Relaxed structures: Co(0001) on CaWO4(001) (scheelite structure)

The metal film is strained to fit the substrate, and the learned potential PET-MAD placed it. DFT then relaxed the substrate's upper half and the film's two nearest planes, with the rest of the film rigid.

The substrate's slab alone (12 Ca, 48 O and 12 W atoms), relaxed in r2SCAN+rVV10:
72
Lattice="5.2165 5.2165 0 -5.2165 10.4331 0 0 0 28.9635" pbc="T T F"
O 1.153 4.341 5.501
O -1.148 6.101 5.5
O 4.069 6.101 5.5
O -4.063 9.557 5.501
O 1.153 9.557 5.501
O -1.148 11.318 5.5
W 0.002 0.004 6.503
Ca 2.61 2.612 6.505
W 0.002 5.221 6.503
Ca -2.606 7.829 6.505
Ca 2.61 7.829 6.505
W 0.002 10.437 6.503
O 0.915 1.295 7.402
O -0.913 3.931 7.402
O 0.915 6.512 7.402
O -0.913 9.147 7.402
O 0.915 11.728 7.402
O -0.913 14.364 7.402
O 1.745 3.975 8.285
O -1.743 6.466 8.287
O 3.473 6.466 8.287
O -3.472 9.191 8.285
O 1.745 9.191 8.285
O -1.743 11.683 8.287
Ca 0.001 2.611 9.237
W -2.607 5.219 9.245
W 2.61 5.219 9.245
Ca 0.001 7.827 9.237
W -2.607 10.436 9.245
Ca 0.001 13.044 9.237
O -1.349 4.403 10.221
O 3.867 4.403 10.221
O 1.349 6.03 10.221
O -1.349 9.62 10.221
O -3.867 11.247 10.221
O 1.349 11.247 10.221
O 1.375 3.428 11.101
O -1.374 7.005 11.102
O 3.843 7.005 11.102
O -3.841 8.645 11.101
O 1.375 8.645 11.101
O -1.374 12.222 11.102
Ca 0.001 0.001 12.074
W 2.609 2.609 12.097
Ca 0.001 5.217 12.074
W -2.607 7.825 12.097
W 2.609 7.825 12.097
Ca 0.001 10.434 12.074
O -1.725 3.858 13.04
O 3.492 3.858 13.04
O 1.727 6.576 13.041
O -1.725 9.075 13.04
O -3.49 11.793 13.041
O 1.727 11.793 13.041
O 0.93 3.892 13.908
O -0.927 6.543 13.908
O 4.29 6.543 13.908
O -4.287 9.108 13.908
O 0.93 9.108 13.908
O -0.927 11.759 13.908
W 0.003 2.608 14.806
Ca -2.606 5.217 14.812
Ca 2.61 5.217 14.812
W 0.003 7.825 14.806
Ca -2.606 10.433 14.812
W 0.003 13.041 14.806
O 1.143 1.72 15.811
O -1.137 3.496 15.812
O 1.143 6.937 15.811
O -1.137 8.713 15.812
O 1.143 12.153 15.811
O -1.137 13.929 15.812

The strained film alone (60 Co atoms), relaxed in r2SCAN+rVV10:
60
Lattice="5.2165 5.2165 0 -5.2165 10.4331 0 0 0 28.9635" pbc="T T F"
Co 0.784 2.566 18.114
Co 2.523 4.305 18.114
Co 0.089 5.001 18.114
Co -2.346 5.696 18.114
Co 4.262 6.044 18.114
Co 1.827 6.74 18.114
Co -0.607 7.435 18.114
Co -3.041 8.131 18.114
Co 3.566 8.479 18.114
Co 1.132 9.174 18.114
Co -1.302 9.87 18.114
Co -3.737 10.565 18.114
Co 0.436 11.608 18.114
Co -1.998 12.304 18.114
Co -0.259 14.043 18.114
Co 0.461 1.15 20.02
Co 2.2 2.889 20.02
Co -0.235 3.584 20.02
Co 3.938 4.627 20.02
Co 1.504 5.323 20.02
Co -0.93 6.019 20.02
Co 3.243 7.062 20.02
Co 0.809 7.757 20.02
Co -1.626 8.453 20.02
Co -4.06 9.148 20.02
Co 2.547 9.496 20.02
Co 0.113 10.192 20.02
Co -2.321 10.887 20.02
Co 1.852 11.931 20.02
Co -0.583 12.626 20.02
Co 0.781 2.568 22.041
Co 2.52 4.307 22.041
Co 0.085 5.002 22.041
Co -2.349 5.698 22.041
Co 4.259 6.045 22.041
Co 1.824 6.741 22.041
Co -0.61 7.436 22.041
Co -3.045 8.132 22.041
Co 3.563 8.48 22.041
Co 1.129 9.175 22.041
Co -1.306 9.871 22.041
Co -3.74 10.566 22.041
Co 0.433 11.61 22.041
Co -2.001 12.305 22.041
Co -0.262 14.044 22.041
Co 0.433 1.177 24.044
Co 2.172 2.915 24.044
Co -0.262 3.611 24.044
Co 3.911 4.654 24.044
Co 1.476 5.35 24.044
Co -0.958 6.045 24.044
Co 3.215 7.089 24.044
Co 0.781 7.784 24.044
Co -1.653 8.48 24.044
Co -4.088 9.175 24.044
Co 2.52 9.523 24.044
Co 0.085 10.219 24.044
Co -2.349 10.914 24.044
Co 1.824 11.958 24.044
Co -0.61 12.653 24.044
